Relaxed point defects in Rh7Ga8 (Pm-3m)

Each is one defect in a periodic cell, named by the atoms that it adds and removes. Nearby atoms may have rearranged, and its site needn't be the most stable one. Unless it was free, the lattice is the bulk crystal's, which may come from another functional.

One interstitial H atom (Ga8HRh7), relaxed in r2SCAN with the lattice free:
16
Lattice="0 0 5.926 6.0183 0 5.926 0 6.0183 5.926" pbc="T T T"
Rh 0.021 0.053 3.037
Ga 1.544 1.576 4.432
H 0.021 0.053 4.659
Rh 3.03 0.053 5.887
Rh 0.021 3.063 5.887
Ga 1.468 1.501 7.323
Ga 4.592 1.501 7.323
Ga 1.468 4.625 7.323
Rh 3.03 0.053 8.837
Rh 0.021 3.063 8.837
Rh 3.03 3.063 8.82
Ga 4.516 1.576 10.358
Ga 1.544 4.549 10.358
Ga 4.516 4.549 10.358
Rh 3.03 3.063 11.838
Ga 4.592 4.625 13.249
